Relaxed surfaces of FeCo3B4 (Pm)

Miller indices refer to the conventional cell with roughly a = 4.0 Å, b = 3.0 Å, c = 5.2 Å, beta = 90.2°. A slab's termination, or an adsorbate's site, needn't be the most stable one. Unless it was free, the lattice is the bulk crystal's, which may come from another functional.

A (012) slab with OH added as an adsorbate (40 B, 30 Co, 10 Fe, 1 H and 1 O atoms, net moment 20.5 μB), relaxed in RPBE with the first 40 atoms held:
82
Lattice="7.9304 0 0 -0.0343 8.0526 0 0 0 22.8502" pbc="T T F"
B 1.922 1.669 5.906
B 5.887 1.669 5.906
B 0.962 5.696 5.903
B 4.928 5.696 5.903
Co 0.968 3.591 6.086
Co 4.933 3.591 6.086
Co 1.894 7.609 6.089
Co 5.859 7.609 6.089
Fe 3.93 1.215 6.435
Fe 7.895 1.215 6.435
B 2.925 3.072 6.353
B 6.89 3.072 6.353
Co 2.923 5.227 6.414
Co 6.888 5.227 6.414
B 3.901 7.084 6.388
B 7.866 7.084 6.388
B 1.975 3.942 7.796
B 5.94 3.942 7.796
B 0.919 7.964 7.808
B 4.884 7.964 7.808
Co 1.954 1.824 7.995
Co 5.919 1.824 7.995
Co 0.95 5.832 7.985
Co 4.915 5.832 7.985
Fe 3.924 3.437 8.395
Fe 7.889 3.437 8.395
Co 2.935 7.473 8.383
Co 6.9 7.473 8.383
B 2.91 5.331 8.533
B 6.875 5.331 8.533
B 0.004 1.284 8.556
B 3.969 1.284 8.556
B 0.977 2.215 9.812
B 4.942 2.215 9.812
B 1.955 6.249 9.803
B 5.921 6.249 9.803
Co 0.986 0.069 9.965
Co 4.951 0.069 9.965
Co 1.96 4.1 9.959
Co 5.925 4.1 9.959
Co 2.97 1.727 10.394
Co 6.937 1.725 10.397
Fe 7.887 5.743 10.396
Fe 3.923 5.753 10.404
B 0.013 3.591 10.546
B 3.98 3.594 10.541
B 2.898 7.64 10.509
B 6.883 7.641 10.53
B 1.966 0.495 11.802
B 5.945 0.499 11.797
B 0.993 4.512 11.815
B 4.96 4.514 11.808
Co 0.991 2.381 11.984
Co 4.963 2.374 11.967
Co 1.943 6.415 11.973
Co 5.928 6.426 11.978
Co 2.987 4.01 12.344
Co 6.943 4.028 12.337
Fe 3.918 8.013 12.324
Fe 7.884 8.043 12.435
B 2.937 1.89 12.519
B 6.912 1.89 12.543
B 0.024 5.892 12.561
B 3.988 5.877 12.559
Co 2.038 0.549 13.889
Co 5.918 0.554 13.883
B 2.015 2.746 13.925
B 5.973 2.751 13.913
Co 0.991 4.591 13.929
Co 4.955 4.594 13.929
B 1.009 6.726 13.976
B 4.963 6.735 13.988
Fe 3.965 2.187 14.317
Co 3.008 6.245 14.269
Co 6.961 6.23 14.269
Fe -0.002 2.189 14.381
B 2.988 4.148 14.437
B 6.954 4.146 14.433
B 3.964 0.064 14.455
B -0.013 8.019 14.736
O 0.078 0.606 16.041
H 7.138 0.585 16.483

A (012) slab with OH added as an adsorbate (40 B, 30 Co, 10 Fe, 1 H and 1 O atoms, net moment 20.4 μB), relaxed in RPBE with the first 40 atoms held:
82
Lattice="7.9304 0 0 -0.0343 8.0526 0 0 0 22.8502" pbc="T T F"
B 0.008 0.103 5.885
B 3.973 0.103 5.885
B 2.989 4.183 5.921
B 6.954 4.183 5.921
Fe 0.004 2.22 6.015
Fe 3.97 2.22 6.015
Co 2.999 6.29 6.09
Co 6.964 6.29 6.09
Co 2.001 0.598 6.417
Co 5.966 0.598 6.417
B 2.009 2.776 6.409
B 5.974 2.776 6.409
Co 0.988 4.626 6.433
Co 4.954 4.626 6.433
B 1.002 6.775 6.389
B 4.967 6.775 6.389
B 2.929 1.896 7.821
B 6.894 1.896 7.821
B 0.019 5.897 7.801
B 3.984 5.897 7.801
Co 2.976 4.015 8.006
Co 6.941 4.015 8.006
Fe 3.922 8.035 7.989
Fe 7.887 8.035 7.989
Co 0.986 2.378 8.394
Co 4.951 2.378 8.394
Co 1.96 6.409 8.399
Co 5.925 6.409 8.399
B 0.977 4.523 8.547
B 4.942 4.523 8.547
B 1.99 0.505 8.556
B 5.955 0.505 8.556
B 0.004 3.593 9.803
B 3.969 3.593 9.803
B 2.91 7.639 9.826
B 6.875 7.639 9.826
Co 2.969 1.729 9.976
Co 6.935 1.729 9.976
Fe 3.924 5.745 9.964
Fe 7.889 5.745 9.964
Co 0.985 0.072 10.395
Co 4.951 0.068 10.402
Co 1.966 4.104 10.42
Co 5.929 4.1 10.414
B 0.965 2.215 10.524
B 4.931 2.213 10.524
B 5.924 6.241 10.534
B 1.947 6.243 10.555
B 3.955 1.301 11.799
B 7.921 1.298 11.794
B 2.92 5.358 11.846
B 6.887 5.352 11.843
Fe 3.928 3.442 11.98
Fe 7.886 3.448 11.983
Co 2.934 7.469 11.967
Co 6.913 7.463 11.966
Co 1.948 1.838 12.346
Co 5.917 1.831 12.343
Co 0.955 5.833 12.446
Co 4.919 5.853 12.355
B 0.915 7.968 12.535
B 4.884 7.977 12.54
B 1.993 3.956 12.557
B 5.929 3.951 12.564
Fe 3.931 1.231 13.911
Fe 7.892 1.231 13.907
Co 2.948 5.233 13.943
Co 6.868 5.231 13.932
B 7.865 7.099 13.927
B 2.939 3.09 14.012
B 6.878 3.079 13.998
B 3.909 7.096 13.955
Co 0.969 3.588 14.225
Co 1.905 7.65 14.231
Co 4.936 3.6 14.282
Co 5.863 7.621 14.254
B 1.923 1.687 14.431
B 5.885 1.675 14.444
B 4.933 5.705 14.447
B 0.97 5.759 14.81
O 0.963 5.68 16.219
H 0.234 6.182 16.626

A (012) slab (40 B, 30 Co and 10 Fe atoms, net moment 20.7 μB), relaxed in RPBE with the first 40 atoms held:
80
Lattice="7.9304 0 0 -0.0343 8.0526 0 0 0 22.8502" pbc="T T F"
B 0.008 0.103 5.885
B 3.973 0.103 5.885
B 2.989 4.183 5.921
B 6.954 4.183 5.921
Fe 0.004 2.22 6.015
Fe 3.97 2.22 6.015
Co 2.999 6.29 6.09
Co 6.964 6.29 6.09
Co 2.001 0.598 6.417
Co 5.966 0.598 6.417
B 2.009 2.776 6.409
B 5.974 2.776 6.409
Co 0.988 4.626 6.433
Co 4.954 4.626 6.433
B 1.002 6.775 6.389
B 4.967 6.775 6.389
B 2.929 1.896 7.821
B 6.894 1.896 7.821
B 0.019 5.897 7.801
B 3.984 5.897 7.801
Co 2.976 4.015 8.006
Co 6.941 4.015 8.006
Fe 3.922 8.035 7.989
Fe 7.887 8.035 7.989
Co 0.986 2.378 8.394
Co 4.951 2.378 8.394
Co 1.96 6.409 8.399
Co 5.925 6.409 8.399
B 0.977 4.523 8.547
B 4.942 4.523 8.547
B 1.99 0.505 8.556
B 5.955 0.505 8.556
B 0.004 3.593 9.803
B 3.969 3.593 9.803
B 2.91 7.639 9.826
B 6.875 7.639 9.826
Co 2.969 1.729 9.976
Co 6.935 1.729 9.976
Fe 3.924 5.745 9.964
Fe 7.889 5.745 9.964
Co 0.985 0.071 10.402
Co 4.951 0.072 10.402
Co 1.963 4.1 10.42
Co 5.929 4.098 10.419
B 0.965 2.215 10.53
B 4.93 2.214 10.529
B 1.955 6.244 10.538
B 5.921 6.244 10.537
B 3.956 1.3 11.803
B 7.922 1.3 11.803
B 2.919 5.355 11.84
B 6.883 5.353 11.837
Fe 3.925 3.444 11.993
Fe 7.89 3.446 11.994
Co 2.939 7.473 11.967
Co 6.906 7.472 11.969
Co 1.95 1.838 12.356
Co 5.916 1.838 12.353
Co 0.954 5.845 12.378
Co 4.919 5.848 12.374
B 0.919 7.977 12.549
B 4.881 7.977 12.549
B 1.977 3.957 12.578
B 5.94 3.956 12.576
Fe 3.928 1.229 13.921
Fe 7.894 1.229 13.922
Co 6.892 5.239 13.947
B 2.926 3.084 14.016
B 6.891 3.082 14.015
Co 2.925 5.237 13.951
B 3.904 7.096 13.969
B 7.871 7.098 13.97
Co 0.97 3.605 14.292
Co 4.937 3.603 14.291
Co 1.896 7.618 14.27
Co 5.86 7.621 14.267
B 1.921 1.678 14.45
B 5.887 1.678 14.451
B 0.964 5.712 14.466
B 4.933 5.708 14.459
